Relaxed structures: Cmcm Sr3Sn2O7(001) on I-42d CuInSe2(103)

1 cell of Sr3Sn2O7(001) on 1 of CuInSe2(103), with [010] along [010]; the film is strained by +1.7% and −0.1% in the plane and −0.4% along its normal. The learned potential PET-MAD placed the film on the substrate, for up to three pairs of terminations. DFT then relaxed up to 6 Å on each side of the interface, with the rest of the substrate held and the rest of the film rigid, and the same atoms of each slab alone.

The strained slab of Cmcm Sr3Sn2O7(001) alone (49 O, 14 Sn and 21 Sr atoms), relaxed in r2SCAN+rVV10:
84
Lattice="5.7861 0 0 -2.893 10.4423 0 0 0 33.6" pbc="T T F"
O 2.229 1.988 7.222
O 2.23 6.187 7.22
O 0.189 4.087 7.922
Sr 3.32 4.087 8.039
Sn 0.567 2.064 8.265
Sn 0.567 6.11 8.263
O 0.14 0.063 8.372
Sr 3.375 0.156 8.354
Sr 3.375 8.017 8.356
O 0.139 8.11 8.37
O 4.586 2.271 9.448
O -1.197 5.903 9.452
O 1.618 2.088 9.963
O 1.622 6.088 9.959
O 3.563 0.014 11.023
O -2.223 8.16 11.025
Sr 0.362 0.205 11.127
Sn 3.327 2.077 11.089
Sn 3.326 6.097 11.089
Sr 0.361 7.969 11.125
Sr 0.454 4.089 11.173
O 3.051 4.087 11.265
O 1.917 1.772 12.537
O 4.811 2.336 12.531
O -0.983 5.835 12.537
O 1.91 6.401 12.532
Sr 3.417 0.173 13.956
Sn 0.474 2.031 13.956
O 0.85 4.087 13.957
Sr 3.386 4.086 13.956
Sn 0.472 6.143 13.955
Sr 3.415 8 13.955
O 0.157 8.187 13.953
O -2.733 10.428 13.958
O 1.913 1.772 15.379
O 4.804 2.335 15.374
O -0.977 5.838 15.38
O 1.915 6.403 15.375
Sr 0.413 0.173 16.799
Sn 3.354 2.031 16.798
Sr 0.441 4.087 16.798
O 2.977 4.087 16.797
Sn 3.353 6.142 16.798
Sr 0.409 8 16.796
O -2.117 8.187 16.798
O 0.774 10.428 16.799
O 1.917 1.772 18.222
O 4.811 2.336 18.216
O -0.983 5.835 18.222
O 1.91 6.401 18.216
Sr 3.417 0.173 19.641
Sn 0.474 2.031 19.64
O 0.85 4.087 19.641
Sr 3.386 4.086 19.64
Sn 0.472 6.143 19.64
Sr 3.415 8 19.639
O 0.157 8.187 19.637
O -2.733 10.428 19.642
O 1.913 1.772 21.063
O 4.804 2.335 21.059
O -0.977 5.838 21.064
O 1.915 6.403 21.059
Sr 0.501 4.087 22.34
O 3.002 4.086 22.311
Sr 0.434 0.222 22.526
Sn 3.372 2.084 22.513
Sn 3.371 6.086 22.512
Sr 0.431 7.948 22.527
O 3.601 0.022 22.617
O -2.181 8.149 22.618
O 5.041 2.382 23.665
O -0.753 5.786 23.672
O 2.104 2.082 24.157
O 2.098 6.089 24.151
O 0.623 0.057 25.202
O 0.622 8.113 25.2
Sr 3.339 0.147 25.272
Sn 0.336 2.097 25.336
Sn 0.334 6.074 25.338
Sr 3.339 8.024 25.271
Sr 3.397 4.087 25.448
O 0.886 4.085 25.693
O 4.459 2.019 26.389
O -1.329 6.154 26.392

The interface (14 Cu, 14 In, 49 O, 28 Se, 14 Sn and 21 Sr atoms), relaxed in r2SCAN+rVV10:
140
Lattice="5.7861 0 0 -2.893 10.4423 0 0 0 56" pbc="T T F"
Se 1.65 6.345 7.074
Se 1.608 2.144 7.898
In 0.486 4.49 8.133
Se -1.49 8.426 8.801
In 0.384 0.287 9.127
Cu 2.697 6.506 9.173
Se 4.181 4.542 9.691
Cu 2.765 2.543 9.973
Se 4.184 0.664 10.682
In -0.015 8.8 10.891
Se 1.637 6.852 11.337
In -0.037 4.88 11.743
Se 1.446 2.746 12.017
Cu -0.003 0.86 12.494
Se -1.621 9.291 12.937
Cu 2.893 7.282 13.339
Se -1.446 5.418 13.838
In 2.893 3.263 14.143
Se 4.514 1.254 14.546
In 0 9.687 14.948
Se 1.446 7.532 15.253
Cu 0 5.668 15.752
Se 1.272 3.658 16.154
Cu 0 1.649 16.556
Se -1.446 10.227 17.056
In 2.893 8.072 17.361
Se -1.272 6.063 17.763
In 2.893 4.053 18.165
Se 4.34 1.898 18.47
Cu 2.893 0.034 18.97
Se 1.272 8.467 19.372
Cu 0 6.458 19.774
Se 1.446 4.593 20.273
In 0 2.439 20.578
Se 1.621 0.429 20.98
In 2.893 8.862 21.383
Se -1.446 6.707 21.688
Cu 2.893 4.843 22.187
Se 4.165 2.834 22.589
Cu 2.893 0.824 22.991
Se 1.446 9.402 23.49
In 0 7.248 23.796
Se 1.571 5.212 24.16
In 0.128 3.032 24.511
Se 1.678 1.094 25.068
Cu 3.009 9.776 25.293
Se -1.718 7.628 25.745
Cu 2.713 5.649 26.177
Se 4.417 3.968 26.498
Se 1.513 9.755 27.35
In 3.689 1.802 27.669
Cu 0.609 4.421 27.657
In -0.188 7.624 27.803
Se 1.211 2.154 28.37
Se 1.882 6.168 28.474
Cu -2.835 10.42 28.977
O -1.182 6.93 29.483
O 4.165 2.149 29.717
Sn 0.145 2.291 30.769
Sr 3.178 4.237 30.794
Sn 0.221 6.393 30.828
O 0.484 0.172 30.881
O -0.115 4.344 30.931
Sr 3.07 0.31 30.971
Sr 3.076 8.166 31.002
O 0.626 8.38 31.176
O 1.791 2.49 32.062
O 1.806 5.985 32.1
O -1.164 6.51 32.307
O 4.711 2.027 32.375
O 2.809 0.185 33.624
Sn 3.123 2.228 33.647
Sr 0.233 4.258 33.606
Sr 0.274 0.354 33.694
O 3.473 4.254 33.685
Sn 3.123 6.291 33.663
Sr 0.277 8.181 33.701
O 2.836 8.345 33.682
O 4.547 1.935 35.073
O 1.653 2.499 35.066
O 1.661 5.998 35.073
O -1.233 6.564 35.067
O 0.517 0.149 36.493
Sr 3.047 0.336 36.492
Sn 0.203 2.194 36.491
O -0.172 4.25 36.492
Sr 3.078 4.249 36.491
Sn 0.205 6.305 36.491
Sr 3.049 8.163 36.49
O 0.52 8.35 36.488
O 4.551 1.935 37.914
O 1.659 2.498 37.909
O 1.655 6.001 37.915
O -1.237 6.565 37.91
O 2.797 0.148 39.334
Sr 0.265 0.336 39.335
Sn 3.11 2.193 39.333
Sr 0.237 4.25 39.333
O 3.487 4.25 39.332
Sn 3.11 6.305 39.333
Sr 0.268 8.162 39.332
O 2.794 8.35 39.333
O 4.547 1.935 40.757
O 1.653 2.499 40.751
O 1.661 5.998 40.757
O -1.233 6.564 40.751
O 0.517 0.149 42.177
Sr 3.047 0.336 42.176
Sn 0.203 2.194 42.175
O -0.172 4.25 42.176
Sr 3.078 4.249 42.176
Sn 0.205 6.305 42.175
Sr 3.049 8.163 42.174
O 0.52 8.35 42.172
O 4.551 1.935 43.599
O 1.659 2.498 43.594
O 1.655 6.001 43.599
O -1.237 6.565 43.594
O 3.462 4.249 44.846
Sr 0.177 4.25 44.875
Sn 3.092 2.247 45.048
Sn 3.093 6.249 45.047
Sr 0.244 0.385 45.062
Sr 0.247 8.11 45.062
O 2.863 0.185 45.152
O 2.859 8.312 45.153
O 1.423 2.545 46.2
O 1.43 5.949 46.207
O 4.36 2.245 46.692
O -1.42 6.251 46.686
O 0.054 0.22 47.737
O 0.055 8.276 47.736
Sr 3.124 0.31 47.807
Sr 3.124 8.187 47.806
Sn 0.341 2.26 47.871
Sn 0.343 6.237 47.873
Sr 3.067 4.25 47.983
O -0.209 4.248 48.229
O 2.005 2.182 48.924
O 2.006 6.317 48.927
